Relaxed structures: amorphous SiO2/HfO2 with an oxide layer of 50% V and 50% Yb

Each slab has the added oxide between SiO2 below and HfO2 above. Learned potentials melted, quenched and relaxed it. DFT then relaxed only its middle, for up to 12 steps.

A slab (Hf24O112Si24V4Yb4), relaxed in r2SCAN:
168
Lattice="10.5 0 0 0 10.5 0 0 0 30" pbc="T T F"
O 3.78 10.468 5.419
O 1.109 0.936 5.497
O 9.047 0.356 5.708
O 6.567 9.819 5.677
O 8.426 7.992 5.836
Si 2.573 0.771 6.178
Si 8.095 9.594 6.209
Si 10.237 1.318 6.332
O 10.096 2.97 6.343
O 6.473 6.124 6.334
Si 5.128 10.182 6.343
O 3.135 2.263 6.517
O 8.878 5.301 6.581
Si 7.968 6.648 6.691
O 5.051 3.951 6.862
O 5.435 1.147 7.024
O 4.681 8.892 7.228
Si 4.541 2.48 7.313
Si 9.962 4.317 7.305
Si 5.628 5.337 7.485
O 0.673 5.413 7.584
O 2.347 10.496 7.614
O 8.275 9.634 7.822
O 10.433 0.871 7.887
O 2.32 7.533 8.003
O 4.578 6.407 8.093
Si 3.906 7.888 8.242
O 7.896 7.128 8.261
Si 0.96 6.769 8.478
O 10.276 7.886 8.466
Si 1.273 0.52 8.718
O 6.603 4.826 8.683
O 9.624 3.639 8.752
Si 8.754 8.41 8.774
O 4.354 2.448 8.919
O 1.887 1.786 9.529
O 4.074 8.449 9.705
O 2.728 4.172 9.825
O 0.981 9.913 9.844
Si 3.182 2.629 9.988
O 1.26 6.399 10.016
Si 9.572 4.023 10.343
Si 6.765 4.722 10.296
O 8.24 8.667 10.284
O 7.645 0.693 10.594
O 8.36 5.115 10.596
O 6.649 3.179 10.807
Si 1.869 5.134 10.786
O 0.474 4.322 11.109
O 5.654 5.591 11.121
O 9.17 2.7 11.206
Si 4.258 8.999 11.195
O 5.726 9.689 11.214
Si 7.353 9.717 11.202
Si 7.649 2.065 11.436
O 3.788 2.289 11.468
Si 1.276 9.822 11.478
O 2.955 9.858 11.585
O 2.981 5.555 11.889
O 0.64 8.466 12.038
Si 4.489 6.14 12.14
O 0.625 0.591 12.196
O 4.412 7.726 12.167
O 7.951 9.387 12.663
O 7.628 1.773 12.995
Si 3.349 2.274 13.038
Yb 9.532 7.652 12.99
Yb 10.425 2.259 13.128
O 1.895 2.83 13.165
O 10.418 5.772 13.442
O 4.875 5.787 13.691
O 3.795 0.905 13.87
O 4.303 3.197 14.101
Yb 7.94 0.192 14.402
O 7.801 6.781 14.385
O 2.242 5.126 14.651
O 9.668 1.228 14.835
V 3.916 4.817 14.785
Si 0.548 5.132 14.754
O 9.38 8.773 14.874
O 0.084 3.612 15.096
V 4.515 1.357 15.457
O 6.217 1.256 15.56
V 8.1 7.865 15.598
O 6.882 9.166 15.701
O 0.265 6.131 16.004
O 4.403 4.965 16.348
O 4.215 10.434 16.45
Hf 10.03 2.149 16.54
O 3.803 2.416 16.654
O 1.272 1.145 16.777
O 8.599 3.691 17.058
O 8.335 7.224 17.186
O 8.462 0.887 17.282
Si 1.166 6.175 17.345
O 2.223 7.358 17.416
Hf 6.377 10.343 17.377
O 1.95 4.738 17.507
Hf 2.821 0.784 17.8
O 5.89 3.742 18.198
Hf 3.626 4.129 18.343
V 7.571 3.939 18.374
O 5.694 1.22 18.562
O 0.086 6.293 18.627
O 5.252 9.096 18.565
O 10.408 2.138 18.738
O 7.657 9.469 18.751
Yb 3.586 7.848 18.913
O 4.481 5.854 18.991
O 10.058 9.299 19.006
O 2.814 2.266 19.131
Hf 8.829 7.613 19.078
O 7.682 5.495 19.23
O 2.396 9.863 19.158
Hf 8.997 0.621 19.255
O 7.918 2.703 19.563
O 2.286 4.407 20.074
Hf 6.08 2.07 20.347
Hf 1.05 2.614 20.287
Hf 0.965 5.832 20.448
Hf 5.971 5.933 20.37
O 2.116 7.494 20.413
O 7.349 7.592 20.424
Hf 0.971 9.186 20.398
Hf 6.244 9.358 20.373
O 7.536 0.53 20.673
O 0.052 0.633 20.806
O 5.291 3.993 20.827
O 4.957 0.482 20.938
O 10.339 4.108 20.867
O 10.104 7.526 20.862
O 4.917 7.656 20.868
O 0.932 2.316 22.5
O 6.185 2.317 22.506
O 0.935 5.812 22.499
O 6.184 5.818 22.507
O 0.934 9.313 22.5
O 6.188 9.313 22.505
O 3.66 2.319 22.703
O 8.905 2.317 22.694
O 3.658 5.82 22.701
O 8.908 5.82 22.694
O 3.657 9.321 22.702
O 8.909 9.317 22.695
Hf 4.773 0.569 22.994
Hf 10.023 0.569 22.982
Hf 4.774 4.071 22.991
Hf 10.022 4.068 22.98
Hf 4.772 7.571 22.993
Hf 10.024 7.568 22.981
Hf 2.186 2.318 24.087
Hf 7.439 2.316 24.088
Hf 2.186 5.816 24.087
Hf 7.441 5.818 24.088
Hf 2.184 9.317 24.088
Hf 7.441 9.315 24.088
O 0.893 0.568 24.456
O 3.333 0.569 24.517
O 6.147 0.567 24.463
O 8.589 0.567 24.51
O 0.892 4.069 24.455
O 3.334 4.068 24.515
O 6.146 4.071 24.463
O 8.587 4.068 24.507
O 0.892 7.568 24.456
O 3.332 7.568 24.516
O 6.146 7.573 24.463
O 8.589 7.566 24.511

A slab (Hf24O112Si24V4Yb4), relaxed in r2SCAN:
168
Lattice="10.5 0 0 0 10.5 0 0 0 30" pbc="T T F"
O 2.121 7.28 5.448
O 0.8 4.905 5.464
O 0.813 2.128 5.809
O 10.127 7.461 5.819
O 3.674 9.359 5.753
O 4.831 1.484 5.857
O 3.021 3.514 5.924
Si 0.868 6.426 6.031
O 6.137 9.443 6.088
Si 1.425 3.586 6.212
O 0.05 10.174 6.222
Si 4.831 10.38 6.331
Si 3.241 7.932 6.419
Si 4.372 2.923 6.613
O 5.405 4.219 6.597
O 4.287 6.705 6.604
O 6.742 6.724 6.84
Si 9.913 8.779 6.772
Si 0.687 0.964 6.959
O 8.355 8.876 7.002
Si 6.857 8.357 7.084
Si 5.452 5.758 7.211
O 1.055 6.288 7.65
O 2.126 0.716 7.701
O 1.073 3.748 7.787
O 2.691 8.242 7.937
O 4.603 10.493 7.924
O 10.264 1.556 8.183
O 4.023 2.496 8.156
O 0.096 8.623 8.235
Si 1.317 7.613 8.54
Si 3.498 0.993 8.554
O 6.269 8.581 8.57
O 5.309 5.519 8.817
Si 0.381 2.865 8.942
O 9.794 3.707 9.836
O 6.417 3.271 9.923
O 1.396 7.134 10.047
Si 6.211 9.345 9.995
O 6.354 0.472 10.058
O 3.402 0.662 10.131
O 1.526 2.479 10.055
Si 5.86 4.794 10.167
O 4.766 8.961 10.631
O 6.938 5.894 10.725
Si 6.739 1.883 10.816
O 8.382 1.795 10.87
O 7.309 8.582 10.919
Si 3.642 9.95 11.193
Si 9.166 3.16 11.258
O 4.693 4.665 11.276
O 2.263 9.132 11.414
Si 1.912 7.55 11.511
Si 1.551 2.777 11.646
Si 7.293 7.152 11.672
O 3.181 6.667 11.934
O 2.257 4.158 12.012
O 10.495 2.681 12.141
O 6.147 2.105 12.289
O 8.297 4.032 12.261
Si 3.546 5.132 12.294
O 8.727 6.94 12.346
O 2.057 1.556 12.582
O 0.75 7.252 12.553
O 4.067 10.49 12.665
O 6.206 7.235 12.925
O 9.735 9.353 13.046
Si 9.853 7.768 13.149
Yb 10.472 0.651 13.596
Si 3.079 0.794 13.642
Yb 7.171 3.157 13.762
O 3.992 5.004 13.827
O 8.551 1.579 14.147
O 1.996 10.469 14.505
O 3.871 1.823 14.594
V 6.206 6.99 14.648
O 9.774 7.254 14.724
O 6.573 5.278 14.931
O 1.872 6.722 14.883
O 10.428 2.859 15.384
O 4.68 7.371 15.361
O 7.286 7.995 15.435
Hf 3.367 5.662 15.646
O 10.143 0.149 15.654
V 9.124 1.912 15.85
V 0.542 6.872 15.928
O 2.717 3.841 16.011
Si 3.6 2.45 16.088
O 7.751 3.087 16.172
O 5.127 2.74 16.637
Yb 8.775 9.259 16.587
O 7.674 0.531 16.673
O 0.176 5.444 16.719
Hf 1.729 10.16 16.683
O 0.422 8.395 16.776
O 2.498 1.568 16.899
Hf 6.378 4.501 16.919
O 3.454 9.298 16.869
O 4.808 5.682 17.153
O 9.972 1.762 17.513
Yb 0.868 3.404 17.451
O 2.514 6.643 17.46
Hf 4.278 7.733 17.701
O 7.616 5.691 17.802
Hf 6.619 1.549 17.999
O 1.44 10.227 18.639
O 6.319 3.564 18.734
O 2.274 4.359 18.736
O 9.254 9.556 18.696
O 5.545 0.27 18.851
O 5.848 8.015 18.856
O 9.567 4.259 18.962
Hf 9.827 0.979 19.333
V 8.332 5.262 19.347
O 8.023 1.623 19.373
Hf 2.086 6.224 19.587
O 3.362 7.883 19.567
O 0.84 2.261 19.701
O 8.88 6.804 19.83
O 0.831 7.772 20.18
Hf 5.69 9.387 20.239
Hf 2.124 9.385 20.286
O 4.039 2.574 20.385
Hf 9.372 8.598 20.45
Hf 2.205 3.365 20.476
Hf 5.38 3.951 20.452
O 3.834 5.213 20.734
O 7.264 4.903 20.767
O 0.992 5.079 20.843
O 7.56 9.692 20.855
O 3.893 10.14 20.916
O 0.237 10.227 20.902
O 2.199 3.731 22.504
O 5.696 3.733 22.506
O 9.198 3.727 22.508
O 2.198 8.979 22.52
O 5.697 8.98 22.52
O 9.197 8.976 22.518
O 2.199 1.005 22.707
O 5.701 1.005 22.709
O 9.199 1 22.712
O 2.198 6.257 22.705
O 5.703 6.257 22.71
O 9.2 6.255 22.706
Hf 0.449 5.143 22.99
Hf 3.949 5.145 22.99
Hf 7.451 5.143 22.993
Hf 0.45 10.391 23.003
Hf 3.949 10.392 23.003
Hf 7.448 10.39 23.005
Hf 2.2 2.481 24.089
Hf 5.699 2.481 24.09
Hf 9.2 2.476 24.092
Hf 2.199 7.724 24.099
Hf 5.701 7.726 24.101
Hf 9.201 7.723 24.099
O 0.45 1.333 24.522
O 3.949 1.334 24.52
O 7.449 1.332 24.525
O 0.452 3.771 24.461
O 3.945 3.773 24.461
O 7.445 3.77 24.463
O 0.448 6.577 24.521
O 3.949 6.578 24.519
O 7.455 6.577 24.523
O 0.449 9.018 24.475
O 3.948 9.018 24.475
O 7.444 9.017 24.477

A slab (Hf24O112Si24V4Yb4), relaxed in r2SCAN:
168
Lattice="10.5 0 0 0 10.5 0 0 0 30" pbc="T T F"
O 8.537 1.519 5.441
O 7.318 6.586 5.543
O 7.627 9.33 5.478
O 8.149 4.062 5.716
O 9.685 7.836 5.674
O 0.241 3.421 5.784
O 1.026 5.926 5.948
Si 9.214 2.897 6.101
O 5.529 4.662 6.088
Si 8.112 7.9 6.108
Si 7.677 0.293 6.172
O 2.837 4.144 6.336
Si 7.079 5.138 6.278
Si 0.442 7.311 6.526
O 6.146 0.677 6.606
Si 1.261 4.443 6.585
O 1.574 8.473 6.792
Si 4.309 4.074 7.014
O 4.557 2.524 7.326
O 8.451 0.153 7.59
O 9.367 2.627 7.698
O 7.882 7.853 7.729
Si 5.653 1.527 7.925
O 7.405 5.312 7.87
O 10.353 6.924 7.977
O 3.285 7.091 8.09
O 0.984 4.418 8.205
Si 2.449 8.462 8.176
O 4.376 4.827 8.449
Si 8.473 1.536 8.458
O 7.002 2.208 8.528
O 3.362 9.729 8.524
Si 7.291 6.694 8.718
O 5.745 7.101 8.866
Si 4.351 6.326 9.024
O 5.126 0.791 9.241
Si 0.071 7.542 9.458
O 1.508 8.274 9.479
Si 0.77 4.674 9.795
O 8.835 0.931 9.92
O 9.564 8.736 9.888
Si 3.941 10.429 9.866
O 0.113 6.123 10.243
O 7.947 6.481 10.172
O 10.365 3.571 10.604
O 2.182 4.73 10.621
O 4.141 6.288 10.606
Si 9.654 10.211 10.608
O 0.64 0.289 10.672
O 3.046 0.858 10.844
O 4.435 9.196 10.763
Si 1.792 0.413 11.803
Si 7.886 6.095 11.758
O 6.753 9.193 11.79
O 6.357 5.544 12.014
Si 4.848 6.106 12.024
O 9.206 9.89 12.137
Si 10.08 3.87 12.204
O 8.857 4.914 12.22
Si 2.162 5.276 12.167
Si 5.19 9.042 12.163
O 1.792 6.766 12.573
O 8.348 7.377 12.649
O 1.993 9.556 12.596
O 4.901 7.544 12.73
O 3.739 5.154 12.835
Si 8.019 8.98 12.772
O 0.996 4.377 12.865
O 1.391 1.49 12.959
O 9.655 2.676 13.201
O 4.838 10.076 13.322
Yb 1.427 8.194 13.931
Si 0.221 1.775 14.066
O 7.781 9.432 14.282
O 9.868 0.627 14.78
O 3.27 8.162 14.879
Yb 3.662 5.958 15.195
O 5.748 6.756 15.178
Hf 4.471 9.803 15.203
O 1.016 2.532 15.333
O 3.164 0.791 15.389
O 3.518 3.677 15.382
Hf 7.916 0.5 15.55
O 7.786 2.573 15.744
O 1.565 6.417 15.707
O 5.996 0.361 15.816
V 2.666 2.352 15.93
O 9.236 4.79 16.74
V 7.802 3.946 16.794
V 6.146 7.069 16.769
O 10.444 8.32 16.769
O 7.626 7.89 16.871
O 6.59 5.154 16.964
O 5.041 8.536 16.965
V 1.287 7.317 17.137
O 4.05 5.893 17.253
O 8.411 0.106 17.45
O 2.918 2.21 17.664
O 2.533 8.303 17.666
Hf 9.041 8.811 18.201
O 7.944 3.324 18.477
O 0.812 6.385 18.576
O 5.84 6.922 18.833
O 5.43 10.487 18.835
Yb 9.372 1.542 18.906
O 0.19 3.209 18.854
Yb 9.507 5.042 18.945
Hf 4.332 8.626 18.869
O 5.14 3.352 19.012
O 10.479 10.171 18.957
Hf 4.349 5.297 19.093
O 8.729 7 19.116
Hf 4.094 1.514 19.176
O 3.056 10.074 19.465
O 3.416 7.107 19.878
O 2.648 4.73 19.978
O 7.951 9.062 19.976
O 7.806 1.583 20.324
Hf 6.722 3.383 20.336
O 2.598 1.76 20.433
Hf 1.338 3.293 20.431
O 7.917 5.017 20.447
Hf 7.119 6.939 20.371
Hf 1.326 10.385 20.395
Hf 6.624 10.429 20.447
Hf 1.588 6.669 20.452
O 5.506 8.629 20.831
O 0.117 1.535 20.897
O 5.334 1.621 20.905
O 0.253 5.109 20.901
O 5.486 5.17 20.863
O 0.72 8.479 20.863
O 1.417 3.331 22.532
O 6.664 3.335 22.512
O 1.415 6.835 22.535
O 6.662 6.84 22.514
O 1.417 10.337 22.534
O 6.662 10.346 22.51
O 4.135 3.338 22.716
O 9.389 3.332 22.72
O 4.133 6.839 22.712
O 9.39 6.836 22.722
O 4.133 10.339 22.714
O 9.389 10.335 22.718
Hf 0.007 1.584 23.014
Hf 5.252 1.589 22.994
Hf 0.004 5.084 23.017
Hf 5.251 5.089 22.995
Hf 0.005 8.587 23.017
Hf 5.25 8.59 22.993
Hf 2.671 3.335 24.114
Hf 7.912 3.334 24.101
Hf 2.672 6.837 24.115
Hf 7.913 6.837 24.101
Hf 2.672 10.337 24.115
Hf 7.913 10.337 24.099
O 1.376 1.588 24.492
O 3.821 1.585 24.532
O 6.62 1.593 24.471
O 9.062 1.583 24.533
O 1.375 5.086 24.491
O 3.819 5.088 24.53
O 6.619 5.091 24.468
O 9.059 5.084 24.532
O 1.376 8.588 24.492
O 3.82 8.586 24.531
O 6.62 8.596 24.464
O 9.06 8.587 24.534

A slab (Hf24O112Si24V4Yb4), relaxed in r2SCAN:
168
Lattice="10.5 0 0 0 10.5 0 0 0 30" pbc="T T F"
O 0.289 7.352 5.485
O 8.168 8.371 5.484
O 7.539 0.433 5.643
O 5.524 9.154 5.615
O 8.546 5.795 5.693
O 2.95 8.216 5.69
O 7.878 3.098 6.019
Si 9.219 7.242 6.018
Si 7.068 9.426 6.085
O 3.415 0.221 6.345
Si 4.06 9.236 6.344
O 9.895 1.526 6.412
O 10.325 4.081 6.39
Si 1.636 7.568 6.411
Si 8.265 1.59 6.52
O 1.94 2.366 6.538
Si 8.732 4.411 6.511
Si 0.412 2.685 6.955
O 2.099 6.208 7.184
Si 2.875 1.327 7.389
O 9.375 7.399 7.635
O 1.203 8.597 7.601
O 7.112 9.356 7.717
O 4.313 8.902 7.896
O 4.19 2.051 8.035
O 7.849 1.303 8.099
O 8.316 4.594 8.055
O 9.588 9.929 8.349
Si 10.303 8.498 8.399
O 1.874 0.763 8.579
O 0.317 2.795 8.584
O 5.764 4.244 8.584
O 3.12 4.274 8.609
Si 2.657 5.803 8.659
Si 8.041 10.284 8.685
Si 4.426 3.384 8.938
O 3.954 6.67 9.115
Si 7.275 4.231 9.275
Si 4.473 8.15 9.29
Si 1.01 1.728 9.554
O 1.527 5.937 9.782
O 0.125 8.134 9.949
O 5.953 8.056 9.908
O 7.47 2.855 10.142
O 7.532 0.132 10.218
O 7.468 5.434 10.33
O 3.527 8.834 10.428
O 2.05 2.506 10.5
O 4.501 3.014 10.529
O 0.002 1.005 10.554
Si 0.66 6.842 10.78
Si 7.385 1.548 11.132
O 9.899 5.983 11.227
Si 3.372 2.177 11.309
O 3.699 0.629 11.508
Si 8.328 6.089 11.546
Si 6.261 7.92 11.513
O 7.871 7.687 11.61
Si 4.009 9.586 11.763
Si 10.201 1.355 12.127
O 1.553 7.155 12.11
O 5.559 9.301 12.119
O 8.62 1.536 12.193
O 6.136 1.676 12.163
O 5.568 6.728 12.334
O 0.377 2.815 12.573
O 3.059 2.574 12.881
O 0.359 0.242 13.046
O 8.076 5.384 12.954
O 3.043 9.121 13.019
Si 2.194 7.739 13.454
Si 1.595 2.97 13.597
O 4.533 4.382 13.834
Yb 5.307 2.13 13.945
Yb 6.382 5.739 13.954
O 1.855 4.475 14.181
O 3.319 6.756 14.202
Yb 1.715 10.341 14.494
O 1.271 8.296 14.614
O 6.729 3.647 14.848
V 3.361 5.127 14.788
O 1.432 2.037 14.889
O 3.781 0.704 14.972
O 6.623 1.162 15.422
O 6.545 7.313 15.459
O 9.148 2.319 15.699
V 7.478 2.515 15.924
O 4.077 4.902 16.351
V 3.748 0.717 16.702
O 1.828 0.265 16.84
Yb 0.435 2.29 16.753
O 4.528 2.209 17.032
O 1.168 4.2 16.982
V 7.182 7.484 16.998
O 4.659 9.839 17.081
O 8.282 8.831 17.222
O 7.956 6.03 17.381
O 7.245 3.027 17.615
Hf 4.526 4.039 18.199
O 5.989 7.749 18.326
O 10.115 0.583 18.586
O 9.994 3.166 18.636
O 2.781 3.053 18.672
O 3.279 0.498 18.826
Hf 8.262 4.418 18.785
O 3.155 5.512 18.802
O 10 5.652 18.846
Hf 1.438 9.947 18.801
Hf 1.262 4.489 18.864
O 6.232 5.034 18.942
O 6.644 0.045 18.982
Hf 8.57 9.662 19.016
O 2.802 8.493 19.147
Hf 4.801 9.529 19.138
O 10.471 8.624 19.352
O 4.969 2.769 19.878
O 8.086 8.056 20.105
Hf 10.016 1.906 20.245
Hf 6.4 6.69 20.181
Hf 6.554 1.601 20.291
Hf 3.061 1.899 20.278
O 8.117 2.892 20.254
Hf 3.199 6.844 20.287
Hf 9.866 6.943 20.286
O 1.217 3.019 20.537
O 4.907 8.095 20.528
O 1.357 0.429 20.602
O 8.457 0.405 20.74
O 8.22 5.606 20.677
O 1.297 6.039 20.67
O 4.804 0.38 20.792
O 4.747 5.638 20.856
O 3.045 1.588 22.388
O 6.541 1.585 22.387
O 10.044 1.583 22.387
O 3.037 6.836 22.383
O 6.544 6.834 22.384
O 10.046 6.833 22.384
O 3.042 4.31 22.578
O 6.544 4.308 22.578
O 10.044 4.305 22.574
O 3.044 9.562 22.579
O 6.543 9.558 22.576
O 10.044 9.557 22.576
Hf 1.294 0.178 22.87
Hf 4.794 0.178 22.871
Hf 8.294 0.175 22.869
Hf 1.292 5.427 22.866
Hf 4.793 5.425 22.866
Hf 8.295 5.425 22.867
Hf 3.043 2.842 23.971
Hf 6.543 2.84 23.97
Hf 10.044 2.841 23.969
Hf 3.042 8.09 23.967
Hf 6.543 8.091 23.966
Hf 10.044 8.09 23.967
O 8.293 1.549 24.338
O 1.294 1.55 24.342
O 4.794 1.551 24.343
O 1.293 6.799 24.34
O 4.789 6.8 24.334
O 8.295 6.799 24.337
O 1.291 3.992 24.396
O 4.793 3.992 24.396
O 8.295 3.991 24.397
O 1.292 9.241 24.396
O 4.794 9.241 24.396
O 8.293 9.24 24.395

A slab (Hf24O112Si24V4Yb4), relaxed in r2SCAN:
168
Lattice="10.5 0 0 0 10.5 0 0 0 30" pbc="T T F"
O 8.62 4.161 5.421
O 5.714 4.137 5.613
O 0.747 5.16 5.579
O 2.702 7.331 5.706
O 5.277 7.773 5.893
O 3.892 2.138 6.041
O 7.341 6.293 6.03
Si 7.195 4.681 6.091
Si 10.064 4.243 6.241
O 3.81 9.864 6.218
O 3.202 4.806 6.329
Si 2.022 5.938 6.296
Si 4.367 3.67 6.464
Si 3.845 8.242 6.461
O 0.061 2.708 6.59
Si 6.628 7.547 6.747
O 7.486 8.92 6.679
O 9.301 0.423 6.859
Si 3.911 0.792 6.999
Si 8.727 9.537 7.51
O 7.202 4.192 7.629
O 9.757 8.275 7.592
Si 9.943 1.676 7.714
O 9.688 4.899 7.692
O 1.394 6.51 7.678
O 2.667 0.768 8.01
O 5.21 1.019 7.995
O 4.679 3.568 8.053
O 3.847 7.892 8.065
O 6.277 7.185 8.314
Si 0.535 7.675 8.399
Si 8.517 4.153 8.549
O 1.433 8.998 8.643
O 8.979 2.593 8.666
O 0.371 0.977 8.845
Si 1.675 0.043 9.047
Si 5.148 2.332 8.982
O 8.257 10.079 8.961
Si 4.896 7.31 9.171
O 3.645 2.408 9.789
O 4.391 5.89 9.795
O 0.274 6.906 9.797
O 1.688 4.395 10.044
O 8.41 4.719 10.032
O 6.186 2.347 10.171
O 5.041 8.242 10.502
Si 8.131 10.179 10.594
O 2.235 10.463 10.567
Si 2.712 3.319 10.712
Si 1.021 5.791 10.704
O 6.536 10.434 10.982
O 8.493 8.68 11.142
Si 3.823 5.75 11.32
O 8.897 0.831 11.376
O 2.351 6.43 11.405
Si 5.926 1.335 11.468
Si 8.816 4.939 11.611
O 1.98 2.292 11.737
O 3.74 4.167 11.736
O 10.396 5.357 11.739
Si 2.738 0.85 11.806
O 4.344 1.081 11.859
O 7.87 6.213 11.973
Si 5.101 8.015 12.125
O 4.827 6.418 12.372
Si 8.009 7.756 12.377
O 8.653 3.728 12.596
O 6.49 2.126 12.731
O 6.521 8.312 12.812
O 3.842 8.746 12.82
O 2.282 0.238 13.262
Yb 8.625 1.788 13.258
O 9.044 7.804 13.616
O 1.211 8.433 13.787
Si 2.652 9.188 13.821
O 9.712 10.328 13.795
Yb 4.851 3.053 13.951
O 4.957 0.978 14.488
V 10.101 8.929 14.515
O 10.353 2.253 14.84
O 3.211 6.304 15.149
O 7.548 1.268 15.179
O 3.168 2.795 15.2
O 3.164 9.404 15.319
Yb 1.761 1.131 15.387
O 0.803 4.734 15.447
V 6.074 0.624 15.688
V 10.006 3.638 15.837
O 5.521 3.841 15.771
O 8.425 4.301 15.787
O 6.188 9.361 15.908
O 0.526 9.851 15.985
O 9.034 8.399 16.06
V 2.029 5.847 16.234
O 6.209 6.655 16.286
Yb 4.435 7.94 16.317
O 0.847 7.084 16.474
Hf 6.824 4.862 17.004
O 5.41 1.458 17.072
Hf 4.035 2.96 17.093
Hf 7.332 8.144 17.174
O 2.501 1.499 17.299
O 10.254 3.161 17.442
Hf 0.045 8.639 17.486
O 2.458 4.606 17.564
O 3.099 6.967 17.596
O 7.949 6.482 18.114
O 5.207 4.355 18.299
O 5.537 8.487 18.269
O 8.709 9.119 18.492
O 7.953 4.104 18.616
O 1.28 9.828 18.615
Hf 2.273 1.097 19.229
Hf 2.404 6.05 19.168
O 0.758 7.245 19.223
O 3.939 2.245 19.291
Hf 9.595 3.069 19.384
O 8.521 1.456 19.61
O 0.858 2.237 19.75
Hf 7.99 5.688 19.97
Hf 4.829 3.732 20.214
O 3.255 7.567 20.186
Hf 5.241 8.372 20.243
Hf 8.385 10.148 20.164
Hf 1.504 8.774 20.354
O 9.754 4.797 20.505
O 6.675 7.162 20.468
O 3.257 4.836 20.574
O 2.954 10.182 20.646
O 6.466 9.952 20.718
O 6.557 4.565 20.776
O 10.23 9.798 20.801
O 1.335 3.421 22.375
O 4.833 3.427 22.372
O 8.341 3.421 22.375
O 1.338 8.67 22.383
O 4.837 8.675 22.38
O 8.346 8.67 22.383
O 1.333 0.698 22.578
O 4.835 0.7 22.572
O 8.338 0.697 22.577
O 1.336 5.949 22.576
O 8.338 5.95 22.572
O 4.838 5.953 22.568
Hf 3.087 4.838 22.856
Hf 6.586 4.84 22.855
Hf 10.087 4.836 22.86
Hf 3.084 10.087 22.865
Hf 6.585 10.088 22.864
Hf 10.087 10.085 22.869
Hf 1.334 2.176 23.963
Hf 4.834 2.176 23.957
Hf 8.336 2.174 23.961
Hf 1.337 7.422 23.967
Hf 4.839 7.423 23.962
Hf 8.34 7.42 23.966
O 3.084 3.471 24.331
O 6.583 3.47 24.327
O 10.085 3.47 24.336
O 3.086 8.719 24.339
O 6.588 8.719 24.336
O 10.09 8.717 24.345
O 3.085 1.03 24.387
O 6.583 1.03 24.385
O 10.084 1.028 24.391
O 3.091 6.276 24.384
O 6.587 6.277 24.383
O 10.086 6.275 24.388
